Relaxed structures from a DFT study of the reaction GaCl3(g) → GaCl2* + Cl* (dissociative adsorption) at the two atoms of one dimer (bare Ge and bare Ge) on otherwise H-covered Si(001)-2×1

They can include metastable forms and reference structures, such as a clean host or a free molecule. Learned potentials proposed many of the starting structures, and made any amorphous part.

A slab (Cl3GaGe2H46Si110), relaxed in r2SCAN+rVV10 with the first 64 atoms held:
162
Lattice="15.3748 0 0 0 15.3748 0 0 0 27.5" pbc="T T F"
H 1.922 0.789 6
H 5.766 0.789 6
H 9.609 0.789 6
H 13.453 0.789 6
H 1.922 3.055 6
H 5.766 3.055 6
H 9.609 3.055 6
H 13.453 3.055 6
H 1.922 4.633 6
H 5.766 4.633 6
H 9.609 4.633 6
H 13.453 4.633 6
H 1.922 6.899 6
H 5.766 6.899 6
H 9.609 6.899 6
H 13.453 6.899 6
H 1.922 8.476 6
H 5.766 8.476 6
H 9.609 8.476 6
H 13.453 8.476 6
H 1.922 10.742 6
H 5.766 10.742 6
H 9.609 10.742 6
H 13.453 10.742 6
H 1.922 12.32 6
H 5.766 12.32 6
H 9.609 12.32 6
H 13.453 12.32 6
H 1.922 14.586 6
H 5.766 14.586 6
H 9.609 14.586 6
H 13.453 14.586 6
Si 1.922 1.922 6.968
Si 5.766 1.922 6.968
Si 9.609 1.922 6.968
Si 13.453 1.922 6.968
Si 1.922 5.766 6.968
Si 5.766 5.766 6.968
Si 9.609 5.766 6.968
Si 13.453 5.766 6.968
Si 1.922 9.609 6.968
Si 5.766 9.609 6.968
Si 9.609 9.609 6.968
Si 13.453 9.609 6.968
Si 1.922 13.453 6.968
Si 5.766 13.453 6.968
Si 9.609 13.453 6.968
Si 13.453 13.453 6.968
Si 0 1.922 8.327
Si 3.844 1.922 8.327
Si 7.687 1.922 8.327
Si 11.531 1.922 8.327
Si 0 5.766 8.327
Si 3.844 5.766 8.327
Si 7.687 5.766 8.327
Si 11.531 5.766 8.327
Si 0 9.609 8.327
Si 3.844 9.609 8.327
Si 7.687 9.609 8.327
Si 11.531 9.609 8.327
Si 0 13.453 8.327
Si 3.844 13.453 8.327
Si 7.687 13.453 8.327
Si 11.531 13.453 8.327
Si 3.877 0 9.685
Si 7.652 0 9.683
Si 11.565 0 9.683
Si 15.344 0 9.682
Si 3.871 3.841 9.68
Si 7.653 3.844 9.683
Si 11.565 3.844 9.683
Si 15.344 3.843 9.681
Si 3.877 7.687 9.686
Si 7.661 7.687 9.69
Si 11.563 7.687 9.69
Si 15.341 7.687 9.686
Si 3.871 11.533 9.68
Si 7.653 11.531 9.683
Si 11.565 11.531 9.683
Si 15.344 11.532 9.681
Si 1.922 0 10.959
Si 9.607 0 10.952
Si 1.921 3.843 10.959
Si 9.609 3.841 10.956
Si 1.922 7.687 10.96
Si 9.612 7.687 10.978
Si 1.921 11.532 10.959
Si 9.609 11.534 10.956
Si 5.766 0 11.129
Si 13.456 0 11.122
Si 5.759 3.833 11.117
Si 13.457 3.839 11.121
Si 5.77 7.687 11.129
Si 13.452 7.687 11.132
Si 5.759 11.541 11.117
Si 13.457 11.536 11.121
Si 1.922 1.921 12.276
Si 9.608 1.919 12.27
Si 1.921 5.765 12.275
Si 9.621 5.756 12.29
Si 1.921 9.61 12.275
Si 9.621 9.619 12.29
Si 1.922 13.453 12.276
Si 9.608 13.456 12.27
Si 5.765 1.921 12.532
Si 13.457 1.919 12.524
Si 5.745 5.751 12.516
Si 13.464 5.755 12.525
Si 5.745 9.623 12.516
Si 13.465 9.619 12.525
Si 5.765 13.454 12.532
Si 13.457 13.456 12.524
Si 7.77 5.677 13.75
Si 7.77 9.697 13.75
Si 0.11 1.921 13.769
Si 3.733 1.921 13.77
Si 7.801 1.916 13.769
Si 11.423 1.913 13.755
Si 11.447 5.718 13.776
Si 0.114 5.763 13.772
Si 3.728 5.762 13.773
Si 0.114 9.612 13.772
Si 3.728 9.613 13.773
Si 11.447 9.657 13.776
Si 0.11 13.453 13.769
Si 3.733 13.453 13.77
Si 7.801 13.459 13.769
Si 11.423 13.462 13.754
Ge 8.453 7.687 14.828
Si 0.717 0 14.99
Si 3.125 0 14.991
Si 8.412 0 14.99
Si 10.819 0 14.983
Si 0.716 3.841 14.993
Si 3.124 3.84 14.994
Si 8.424 3.811 15.019
Si 10.833 3.811 15.008
Si 0.717 7.687 14.991
Si 3.127 7.687 14.991
Ge 10.928 7.687 15.026
Si 0.716 11.534 14.993
Si 3.124 11.535 14.994
Si 8.424 11.563 15.019
Si 10.833 11.564 15.008
H 0.18 0 16.382
H 3.662 0 16.383
H 7.874 0 16.381
H 11.363 0 16.372
H 0.176 3.842 16.384
H 3.664 3.843 16.385
H 7.868 3.828 16.402
H 11.389 3.783 16.388
H 0.179 7.687 16.383
H 3.665 7.688 16.383
H 0.176 11.532 16.384
H 3.664 11.533 16.385
H 7.868 11.547 16.402
H 11.389 11.592 16.388
Cl 8.045 7.686 17.087
Ga 10.603 7.688 17.428
Cl 10.836 5.876 18.561
Cl 10.834 9.5 18.56

A slab (Cl3GaGe2H46Si110), relaxed in r2SCAN+rVV10 with the first 64 atoms held:
162
Lattice="15.3748 0 0 0 15.3748 0 0 0 27.5" pbc="T T F"
H 1.922 0.789 6
H 5.766 0.789 6
H 9.609 0.789 6
H 13.453 0.789 6
H 1.922 3.055 6
H 5.766 3.055 6
H 9.609 3.055 6
H 13.453 3.055 6
H 1.922 4.633 6
H 5.766 4.633 6
H 9.609 4.633 6
H 13.453 4.633 6
H 1.922 6.899 6
H 5.766 6.899 6
H 9.609 6.899 6
H 13.453 6.899 6
H 1.922 8.476 6
H 5.766 8.476 6
H 9.609 8.476 6
H 13.453 8.476 6
H 1.922 10.742 6
H 5.766 10.742 6
H 9.609 10.742 6
H 13.453 10.742 6
H 1.922 12.32 6
H 5.766 12.32 6
H 9.609 12.32 6
H 13.453 12.32 6
H 1.922 14.586 6
H 5.766 14.586 6
H 9.609 14.586 6
H 13.453 14.586 6
Si 1.922 1.922 6.968
Si 5.766 1.922 6.968
Si 9.609 1.922 6.968
Si 13.453 1.922 6.968
Si 1.922 5.766 6.968
Si 5.766 5.766 6.968
Si 9.609 5.766 6.968
Si 13.453 5.766 6.968
Si 1.922 9.609 6.968
Si 5.766 9.609 6.968
Si 9.609 9.609 6.968
Si 13.453 9.609 6.968
Si 1.922 13.453 6.968
Si 5.766 13.453 6.968
Si 9.609 13.453 6.968
Si 13.453 13.453 6.968
Si 0 1.922 8.327
Si 3.844 1.922 8.327
Si 7.687 1.922 8.327
Si 11.531 1.922 8.327
Si 0 5.766 8.327
Si 3.844 5.766 8.327
Si 7.687 5.766 8.327
Si 11.531 5.766 8.327
Si 0 9.609 8.327
Si 3.844 9.609 8.327
Si 7.687 9.609 8.327
Si 11.531 9.609 8.327
Si 0 13.453 8.327
Si 3.844 13.453 8.327
Si 7.687 13.453 8.327
Si 11.531 13.453 8.327
Si 3.876 0 9.685
Si 7.653 0 9.684
Si 11.565 0 9.684
Si 15.343 0 9.684
Si 3.873 3.843 9.683
Si 7.652 3.843 9.683
Si 11.566 3.843 9.684
Si 15.345 3.842 9.682
Si 3.876 7.687 9.686
Si 7.656 7.687 9.687
Si 11.564 7.687 9.687
Si 15.343 7.687 9.685
Si 3.873 11.532 9.682
Si 7.652 11.531 9.683
Si 11.565 11.531 9.684
Si 15.345 11.532 9.682
Si 1.922 0.001 10.96
Si 9.609 -0.001 10.955
Si 1.921 3.845 10.962
Si 9.608 3.839 10.955
Si 1.922 7.686 10.962
Si 9.609 7.687 10.965
Si 1.922 11.532 10.96
Si 9.608 11.535 10.956
Si 5.765 0 11.127
Si 13.455 0.001 11.125
Si 5.761 3.838 11.121
Si 13.459 3.838 11.121
Si 5.767 7.688 11.129
Si 13.454 7.686 11.128
Si 5.761 11.538 11.121
Si 13.457 11.536 11.121
Si 1.921 1.922 12.276
Si 9.609 1.919 12.273
Si 1.92 5.765 12.281
Si 9.613 5.759 12.276
Si 1.923 9.61 12.275
Si 9.609 9.614 12.278
Si 1.922 13.454 12.275
Si 9.608 13.455 12.274
Si 5.763 1.921 12.53
Si 13.457 1.92 12.528
Si 5.751 5.758 12.522
Si 13.469 5.756 12.522
Si 5.751 9.618 12.522
Si 13.467 9.616 12.521
Si 5.764 13.454 12.531
Si 13.456 13.455 12.527
Si 0.111 1.924 13.772
Si 3.732 1.923 13.771
Si 7.797 1.915 13.766
Si 11.423 1.914 13.763
Si 7.783 5.705 13.751
Si 11.441 5.717 13.75
Si 0.112 5.765 13.781
Si 3.73 5.765 13.776
Si 0.115 9.611 13.772
Si 3.73 9.611 13.775
Si 7.781 9.673 13.756
Si 11.437 9.656 13.752
Si 0.111 13.454 13.77
Si 3.733 13.454 13.77
Si 7.798 13.459 13.769
Si 11.423 13.459 13.762
Si 0.717 0.001 14.99
Si 3.126 0.001 14.99
Si 8.407 0.001 14.99
Si 10.815 -0.001 14.988
Si 0.716 3.842 15.001
Si 3.124 3.842 14.996
Si 8.41 3.82 15.002
Si 10.818 3.822 14.998
Si 0.72 7.69 14.996
Si 3.13 7.689 14.997
Ge 8.38 7.688 14.952
Ge 10.88 7.681 14.985
Si 0.717 11.534 14.992
Si 3.125 11.534 14.994
Si 8.413 11.556 15.01
Si 10.821 11.552 15.001
H 0.18 -0.001 16.383
H 3.663 0.001 16.383
H 7.869 0.001 16.382
H 11.356 -0.001 16.379
H 0.179 3.838 16.392
H 3.666 3.841 16.386
H 7.863 3.833 16.389
H 11.357 3.827 16.387
H 0.185 7.7 16.388
H 3.667 7.691 16.388
H 0.177 11.531 16.383
H 3.663 11.534 16.386
H 7.865 11.543 16.396
H 11.375 11.549 16.385
Cl 7.623 7.67 17.008
Ga 11.742 7.674 17.215
Cl 13.091 6.133 17.858
Cl 11.403 9.193 18.672

A slab (Cl3GaGe2H46Si110), relaxed in r2SCAN+rVV10 with the first 64 atoms held:
162
Lattice="15.3748 0 0 0 15.3748 0 0 0 27.5" pbc="T T F"
H 1.922 0.789 6
H 5.766 0.789 6
H 9.609 0.789 6
H 13.453 0.789 6
H 1.922 3.055 6
H 5.766 3.055 6
H 9.609 3.055 6
H 13.453 3.055 6
H 1.922 4.633 6
H 5.766 4.633 6
H 9.609 4.633 6
H 13.453 4.633 6
H 1.922 6.899 6
H 5.766 6.899 6
H 9.609 6.899 6
H 13.453 6.899 6
H 1.922 8.476 6
H 5.766 8.476 6
H 9.609 8.476 6
H 13.453 8.476 6
H 1.922 10.742 6
H 5.766 10.742 6
H 9.609 10.742 6
H 13.453 10.742 6
H 1.922 12.32 6
H 5.766 12.32 6
H 9.609 12.32 6
H 13.453 12.32 6
H 1.922 14.586 6
H 5.766 14.586 6
H 9.609 14.586 6
H 13.453 14.586 6
Si 1.922 1.922 6.968
Si 5.766 1.922 6.968
Si 9.609 1.922 6.968
Si 13.453 1.922 6.968
Si 1.922 5.766 6.968
Si 5.766 5.766 6.968
Si 9.609 5.766 6.968
Si 13.453 5.766 6.968
Si 1.922 9.609 6.968
Si 5.766 9.609 6.968
Si 9.609 9.609 6.968
Si 13.453 9.609 6.968
Si 1.922 13.453 6.968
Si 5.766 13.453 6.968
Si 9.609 13.453 6.968
Si 13.453 13.453 6.968
Si 0 1.922 8.327
Si 3.844 1.922 8.327
Si 7.687 1.922 8.327
Si 11.531 1.922 8.327
Si 0 5.766 8.327
Si 3.844 5.766 8.327
Si 7.687 5.766 8.327
Si 11.531 5.766 8.327
Si 0 9.609 8.327
Si 3.844 9.609 8.327
Si 7.687 9.609 8.327
Si 11.531 9.609 8.327
Si 0 13.453 8.327
Si 3.844 13.453 8.327
Si 7.687 13.453 8.327
Si 11.531 13.453 8.327
Si 3.875 0 9.684
Si 7.653 0 9.684
Si 11.565 0 9.684
Si 15.342 0 9.685
Si 3.873 3.842 9.682
Si 7.653 3.844 9.684
Si 11.566 3.843 9.683
Si 15.346 3.843 9.683
Si 3.875 7.687 9.685
Si 7.654 7.687 9.687
Si 11.563 7.687 9.686
Si 15.343 7.687 9.686
Si 3.874 11.532 9.682
Si 7.654 11.531 9.684
Si 11.566 11.531 9.683
Si 15.345 11.533 9.682
Si 1.922 0.001 10.96
Si 9.61 -0.001 10.955
Si 1.923 3.845 10.962
Si 9.611 3.838 10.954
Si 1.922 7.686 10.963
Si 9.609 7.686 10.965
Si 1.922 11.532 10.959
Si 9.61 11.535 10.956
Si 5.764 0.001 11.125
Si 13.454 0 11.127
Si 5.76 3.838 11.122
Si 13.458 3.838 11.121
Si 5.765 7.686 11.129
Si 13.451 7.688 11.129
Si 5.761 11.537 11.121
Si 13.457 11.538 11.121
Si 1.923 1.923 12.276
Si 9.61 1.919 12.272
Si 1.925 5.766 12.282
Si 9.606 5.758 12.276
Si 1.92 9.611 12.275
Si 9.61 9.614 12.277
Si 1.921 13.454 12.275
Si 9.609 13.455 12.274
Si 5.762 1.921 12.529
Si 13.456 1.92 12.529
Si 5.749 5.757 12.524
Si 13.468 5.758 12.522
Si 5.751 9.616 12.521
Si 13.466 9.618 12.522
Si 5.762 13.455 12.527
Si 13.454 13.454 12.531
Si 0.111 1.923 13.771
Si 3.733 1.925 13.772
Si 7.796 1.914 13.763
Si 11.422 1.914 13.765
Si 7.779 5.718 13.751
Si 11.436 5.706 13.751
Si 0.114 5.765 13.776
Si 3.732 5.766 13.784
Si 0.112 9.612 13.774
Si 3.728 9.611 13.771
Si 7.782 9.656 13.751
Si 11.437 9.672 13.756
Si 0.111 13.454 13.77
Si 3.733 13.455 13.77
Si 7.795 13.46 13.764
Si 11.42 13.459 13.769
Si 0.718 0.001 14.99
Si 3.127 0.001 14.99
Si 8.404 0 14.988
Si 10.811 0.001 14.989
Si 0.719 3.842 14.996
Si 3.128 3.842 15.002
Si 8.402 3.822 14.997
Si 10.809 3.819 15.001
Si 0.712 7.689 14.996
Si 3.121 7.692 14.996
Ge 8.34 7.682 14.986
Ge 10.839 7.689 14.954
Si 0.717 11.534 14.993
Si 3.126 11.534 14.992
Si 8.398 11.551 15.001
Si 10.806 11.556 15.009
H 0.181 0 16.383
H 3.663 0 16.383
H 7.863 0 16.379
H 11.35 0.002 16.381
H 0.177 3.84 16.386
H 3.662 3.837 16.394
H 7.865 3.823 16.388
H 11.356 3.832 16.388
H 0.174 7.691 16.387
H 3.651 7.707 16.39
H 0.18 11.533 16.385
H 3.665 11.533 16.383
H 7.846 11.543 16.386
H 11.354 11.543 16.395
Cl 11.596 7.676 17.009
Ga 7.428 7.651 17.195
Cl 6.064 6.09 17.76
Cl 7.703 9.142 18.693

A slab (Cl3GaGe2H46Si110), relaxed in r2SCAN+rVV10 with the first 64 atoms held:
162
Lattice="15.3748 0 0 0 15.3748 0 0 0 27.5" pbc="T T F"
H 1.922 0.789 6
H 5.766 0.789 6
H 9.609 0.789 6
H 13.453 0.789 6
H 1.922 3.055 6
H 5.766 3.055 6
H 9.609 3.055 6
H 13.453 3.055 6
H 1.922 4.633 6
H 5.766 4.633 6
H 9.609 4.633 6
H 13.453 4.633 6
H 1.922 6.899 6
H 5.766 6.899 6
H 9.609 6.899 6
H 13.453 6.899 6
H 1.922 8.476 6
H 5.766 8.476 6
H 9.609 8.476 6
H 13.453 8.476 6
H 1.922 10.742 6
H 5.766 10.742 6
H 9.609 10.742 6
H 13.453 10.742 6
H 1.922 12.32 6
H 5.766 12.32 6
H 9.609 12.32 6
H 13.453 12.32 6
H 1.922 14.586 6
H 5.766 14.586 6
H 9.609 14.586 6
H 13.453 14.586 6
Si 1.922 1.922 6.968
Si 5.766 1.922 6.968
Si 9.609 1.922 6.968
Si 13.453 1.922 6.968
Si 1.922 5.766 6.968
Si 5.766 5.766 6.968
Si 9.609 5.766 6.968
Si 13.453 5.766 6.968
Si 1.922 9.609 6.968
Si 5.766 9.609 6.968
Si 9.609 9.609 6.968
Si 13.453 9.609 6.968
Si 1.922 13.453 6.968
Si 5.766 13.453 6.968
Si 9.609 13.453 6.968
Si 13.453 13.453 6.968
Si 0 1.922 8.327
Si 3.844 1.922 8.327
Si 7.687 1.922 8.327
Si 11.531 1.922 8.327
Si 0 5.766 8.327
Si 3.844 5.766 8.327
Si 7.687 5.766 8.327
Si 11.531 5.766 8.327
Si 0 9.609 8.327
Si 3.844 9.609 8.327
Si 7.687 9.609 8.327
Si 11.531 9.609 8.327
Si 0 13.453 8.327
Si 3.844 13.453 8.327
Si 7.687 13.453 8.327
Si 11.531 13.453 8.327
Si 3.877 0 9.686
Si 7.652 0 9.683
Si 11.565 0 9.683
Si 15.344 0 9.683
Si 3.871 3.841 9.68
Si 7.653 3.844 9.683
Si 11.565 3.844 9.683
Si 15.344 3.843 9.681
Si 3.877 7.687 9.686
Si 7.661 7.687 9.691
Si 11.563 7.687 9.69
Si 15.341 7.687 9.686
Si 3.871 11.533 9.68
Si 7.653 11.531 9.683
Si 11.565 11.531 9.683
Si 15.344 11.532 9.681
Si 1.922 0 10.959
Si 9.607 0 10.952
Si 1.921 3.843 10.959
Si 9.609 3.841 10.956
Si 1.922 7.687 10.96
Si 9.612 7.687 10.978
Si 1.921 11.532 10.959
Si 9.609 11.534 10.956
Si 5.766 0 11.129
Si 13.456 0 11.122
Si 5.759 3.833 11.117
Si 13.457 3.839 11.121
Si 5.77 7.687 11.129
Si 13.452 7.687 11.132
Si 5.759 11.541 11.117
Si 13.457 11.536 11.121
Si 1.922 1.921 12.275
Si 9.608 1.919 12.27
Si 1.921 5.765 12.275
Si 9.621 5.756 12.29
Si 1.921 9.61 12.275
Si 9.621 9.619 12.29
Si 1.922 13.453 12.275
Si 9.608 13.456 12.27
Si 5.765 1.921 12.532
Si 13.457 1.919 12.524
Si 5.745 5.752 12.516
Si 13.464 5.755 12.525
Si 5.745 9.623 12.516
Si 13.464 9.62 12.525
Si 5.765 13.454 12.532
Si 13.457 13.456 12.524
Si 7.77 9.697 13.75
Si 0.11 1.921 13.769
Si 3.733 1.921 13.77
Si 7.801 1.916 13.77
Si 11.423 1.913 13.754
Si 7.77 5.678 13.75
Si 11.447 5.718 13.776
Si 0.113 5.763 13.771
Si 3.728 5.762 13.773
Si 0.114 9.612 13.771
Si 3.728 9.613 13.773
Si 11.447 9.657 13.776
Si 0.11 13.453 13.769
Si 3.733 13.453 13.77
Si 7.801 13.459 13.77
Si 11.423 13.462 13.754
Ge 8.452 7.687 14.829
Si 0.717 0 14.99
Si 3.125 0 14.991
Si 8.412 0 14.99
Si 10.819 0 14.983
Si 0.716 3.841 14.993
Si 3.124 3.84 14.994
Si 8.424 3.811 15.019
Si 10.833 3.811 15.008
Si 0.717 7.687 14.99
Si 3.127 7.687 14.991
Ge 10.928 7.687 15.025
Si 0.716 11.534 14.993
Si 3.124 11.535 14.994
Si 8.424 11.563 15.019
Si 10.833 11.564 15.008
H 0.18 0 16.382
H 3.662 0 16.383
H 7.874 0 16.382
H 11.363 0 16.372
H 0.176 3.842 16.384
H 3.664 3.843 16.385
H 7.868 3.827 16.402
H 11.39 3.783 16.388
H 0.179 7.687 16.382
H 3.665 7.688 16.383
H 0.176 11.532 16.384
H 3.664 11.533 16.385
H 7.868 11.547 16.402
H 11.389 11.592 16.388
Cl 8.043 7.688 17.086
Ga 10.608 7.687 17.428
Cl 10.836 5.875 18.561
Cl 10.838 9.499 18.561
